Relaxed structures: Fm-3m BaTe(100) on P4/nmm SnO(001)

5 cells of BaTe(100) on 8 of SnO(001), with [031] along [110]; the film is strained by −3.2% and −3.2% in the plane and +0.8% along its normal. The learned potential PET-MAD placed the film on the substrate, for up to three pairs of terminations. DFT then relaxed up to 6 Å on each side of the interface, with the rest of the substrate held and the rest of the film rigid, and the same atoms of each slab alone.

The interface (30 Ba, 80 O, 80 Sn and 30 Te atoms), relaxed in r2SCAN+rVV10:
220
Lattice="7.5945 7.5945 0 -7.5945 7.5945 0 0 0 56" pbc="T T F"
Sn -0.005 1.901 6.503
Sn -3.802 5.698 6.503
Sn -0.005 5.698 6.503
Sn 3.792 5.698 6.503
Sn -3.802 9.496 6.503
Sn -0.005 9.496 6.503
Sn 3.792 9.496 6.503
Sn -0.005 13.293 6.503
O 1.893 1.902 7.666
O -0.006 3.801 7.665
O 3.792 3.801 7.665
O -1.905 5.699 7.666
O 1.892 5.699 7.666
O 5.69 5.699 7.666
O -3.803 7.598 7.665
O -0.006 7.598 7.665
O 3.792 7.598 7.665
O 7.589 7.598 7.665
O -1.905 9.496 7.666
O 1.893 9.496 7.666
O 5.69 9.496 7.666
O -0.006 11.395 7.665
O 3.792 11.395 7.665
O 1.893 13.294 7.666
Sn -1.903 3.801 8.818
Sn 1.894 3.801 8.818
Sn -5.7 7.598 8.818
Sn -1.903 7.598 8.818
Sn 1.894 7.598 8.818
Sn 5.691 7.598 8.818
Sn -1.903 11.395 8.818
Sn 1.894 11.395 8.818
Sn 0 1.899 11.409
Sn -3.797 5.696 11.409
Sn 0 5.696 11.409
Sn 3.797 5.696 11.409
Sn -3.797 9.493 11.409
Sn 0 9.493 11.409
Sn 3.797 9.493 11.409
Sn 0 13.29 11.409
O 0 0 12.561
O -1.899 1.899 12.561
O 1.899 1.899 12.561
O -3.797 3.797 12.561
O 0 3.797 12.561
O 3.797 3.797 12.561
O -5.696 5.696 12.561
O -1.899 5.696 12.561
O 1.899 5.696 12.561
O 5.696 5.696 12.561
O -3.797 7.594 12.561
O 0 7.594 12.561
O 3.797 7.594 12.561
O -1.899 9.493 12.561
O 1.899 9.493 12.561
O 0 11.392 12.561
Sn -1.899 3.797 13.712
Sn 1.899 3.797 13.712
Sn -5.696 7.594 13.712
Sn -1.899 7.594 13.712
Sn 1.899 7.594 13.712
Sn 5.696 7.594 13.712
Sn -1.899 11.392 13.712
Sn 1.899 11.392 13.712
Sn 0 1.899 16.18
Sn -3.797 5.696 16.18
Sn 0 5.696 16.18
Sn 3.797 5.696 16.18
Sn -3.797 9.493 16.18
Sn 0 9.493 16.18
Sn 3.797 9.493 16.18
Sn 0 13.29 16.18
O 0 0 17.331
O -1.899 1.899 17.331
O 1.899 1.899 17.331
O -3.797 3.797 17.331
O 0 3.797 17.331
O 3.797 3.797 17.331
O -5.696 5.696 17.331
O -1.899 5.696 17.331
O 1.899 5.696 17.331
O 5.696 5.696 17.331
O -3.797 7.594 17.331
O 0 7.594 17.331
O 3.797 7.594 17.331
O -1.899 9.493 17.331
O 1.899 9.493 17.331
O 0 11.392 17.331
Sn -1.899 3.797 18.483
Sn 1.899 3.797 18.483
Sn -5.696 7.594 18.483
Sn -1.899 7.594 18.483
Sn 1.899 7.594 18.483
Sn 5.696 7.594 18.483
Sn -1.899 11.392 18.483
Sn 1.899 11.392 18.483
Sn 0 1.899 20.951
Sn -3.797 5.696 20.951
Sn 0 5.696 20.951
Sn 3.797 5.696 20.951
Sn -3.797 9.493 20.951
Sn 0 9.493 20.951
Sn 3.797 9.493 20.951
Sn 0 13.29 20.951
O 0 0 22.102
O -1.899 1.899 22.102
O 1.899 1.899 22.102
O -3.797 3.797 22.102
O 0 3.797 22.102
O 3.797 3.797 22.102
O -5.696 5.696 22.102
O -1.899 5.696 22.102
O 1.899 5.696 22.102
O 5.696 5.696 22.102
O -3.797 7.594 22.102
O 0 7.594 22.102
O 3.797 7.594 22.102
O -1.899 9.493 22.102
O 1.899 9.493 22.102
O 0 11.392 22.102
Sn -1.899 3.797 23.254
Sn 1.899 3.797 23.254
Sn -5.696 7.594 23.254
Sn -1.899 7.594 23.254
Sn 1.899 7.594 23.254
Sn 5.696 7.594 23.254
Sn -1.899 11.392 23.254
Sn 1.899 11.392 23.254
Sn -3.903 5.731 25.761
Sn -0.01 9.365 25.834
Sn 3.918 9.463 25.761
Sn -0.019 13.188 25.84
Sn 0.007 1.997 25.859
Sn 3.906 5.663 25.915
Sn 0.032 5.802 25.855
Sn -3.897 9.496 25.914
O -3.794 3.806 26.824
O -1.982 5.831 26.806
O 7.581 7.593 26.827
O 2.003 9.358 26.803
O -0.002 3.995 27.033
O 2.014 5.782 27.019
O -4.016 7.59 27.012
O 4.027 7.586 26.982
O -1.984 9.371 26.987
O 0.007 11.187 26.985
O 1.803 13.185 27.029
O -1.813 2.013 27.062
O 1.788 1.992 27.137
O -3.789 11.367 27.131
O -1.793 13.169 27.14
O 0.023 7.587 27.183
Sn -1.957 3.945 28.085
Sn 1.952 11.249 28.065
Sn 1.875 3.89 28.209
Sn -5.829 7.549 28.154
Sn -1.999 7.546 28.156
Sn 2.03 7.636 28.152
Sn 5.819 7.622 28.16
Sn -1.853 11.265 28.195
Te 4.594 5.957 31.74
Te -4.462 9.02 31.74
Te -1.441 2.894 31.838
Ba -2.948 5.962 31.762
Te 0.066 7.483 31.791
Ba 3.082 9.009 31.775
Ba 0.067 15.082 31.764
Ba 1.584 4.435 31.92
Ba -1.45 10.539 31.9
Te 1.578 12.081 31.872
Ba -1.458 2.92 35.334
Te -2.963 5.965 35.305
Ba 4.628 5.974 35.303
Ba 0.067 7.484 35.326
Ba -4.491 8.99 35.303
Te 3.099 9.001 35.309
Ba 1.592 12.048 35.345
Te 0.067 15.079 35.317
Te 1.59 4.442 35.378
Te -1.455 10.525 35.368
Te -1.452 2.926 38.867
Ba 1.586 4.445 38.867
Ba -2.971 5.964 38.867
Te 4.624 5.964 38.867
Te 0.067 7.483 38.867
Te -4.49 9.002 38.867
Ba 3.105 9.002 38.867
Ba -1.452 10.521 38.867
Te 1.586 12.04 38.867
Ba 0.067 15.078 38.867
Ba -1.452 2.926 42.405
Te 1.586 4.445 42.405
Te -2.971 5.964 42.405
Ba 4.624 5.964 42.405
Ba 0.067 7.483 42.405
Ba -4.49 9.002 42.405
Te 3.105 9.002 42.405
Te -1.452 10.521 42.405
Ba 1.586 12.04 42.405
Te 0.067 15.078 42.405
Te -1.445 2.933 45.928
Ba 1.592 4.448 45.949
Ba -2.965 5.967 45.949
Te 4.631 5.97 45.928
Te 0.074 7.489 45.928
Te -4.483 9.008 45.928
Ba 3.111 9.005 45.949
Ba -1.446 10.524 45.949
Te 1.593 12.046 45.928
Ba 0.073 15.08 45.949
Ba -1.443 2.927 49.376
Ba 4.632 5.965 49.376
Ba 0.076 7.484 49.376
Ba -4.481 9.003 49.376
Ba 1.595 12.041 49.376
Te 1.595 4.449 49.462
Te -2.962 5.968 49.462
Te 3.114 9.006 49.462
Te -1.443 10.525 49.462
Te 0.076 15.082 49.462

The strained slab of Fm-3m BaTe(100) alone (30 Ba and 30 Te atoms), relaxed in r2SCAN+rVV10:
60
Lattice="7.5945 7.5945 0 -7.5945 7.5945 0 0 0 30.72" pbc="T T F"
Te -1.443 2.92 6.538
Te 4.633 5.958 6.532
Te 0.075 7.476 6.532
Te -4.481 8.996 6.539
Te 1.594 12.034 6.531
Ba 1.595 4.437 6.626
Ba -2.962 5.956 6.62
Ba 3.113 8.993 6.622
Ba -1.444 10.512 6.619
Ba 0.076 15.069 6.621
Ba -1.448 2.919 10.048
Ba 4.629 5.957 10.045
Ba 0.071 7.478 10.044
Ba 1.59 12.033 10.043
Te 1.589 4.442 10.076
Te -2.967 5.96 10.069
Ba -4.485 8.994 10.051
Te 3.109 8.997 10.07
Te -1.447 10.518 10.07
Te 0.071 15.072 10.071
Te -1.452 2.918 13.593
Ba 1.586 4.437 13.593
Ba -2.971 5.956 13.593
Te 4.623 5.956 13.593
Te 0.067 7.475 13.593
Te -4.49 8.994 13.593
Ba 3.104 8.994 13.593
Ba -1.452 10.513 13.593
Te 1.586 12.031 13.593
Ba 0.067 15.069 13.593
Ba -1.452 2.918 17.132
Te 1.586 4.437 17.132
Te -2.971 5.956 17.132
Ba 4.623 5.956 17.132
Ba 0.067 7.475 17.132
Ba -4.49 8.994 17.132
Te 3.104 8.994 17.132
Te -1.452 10.513 17.132
Ba 1.586 12.031 17.132
Te 0.067 15.069 17.132
Te -1.445 2.924 20.655
Ba 1.591 4.44 20.676
Ba -2.965 5.959 20.676
Te 4.63 5.962 20.655
Te 0.073 7.481 20.655
Te -4.483 9 20.655
Ba 3.11 8.996 20.676
Ba -1.446 10.515 20.676
Te 1.592 12.038 20.655
Ba 0.073 15.072 20.676
Ba -1.444 2.919 24.103
Ba 4.632 5.957 24.103
Ba 0.075 7.476 24.103
Ba -4.481 8.995 24.103
Ba 1.594 12.033 24.103
Te 1.595 4.441 24.189
Te -2.962 5.96 24.189
Te 3.113 8.998 24.189
Te -1.443 10.517 24.189
Te 0.076 15.073 24.189
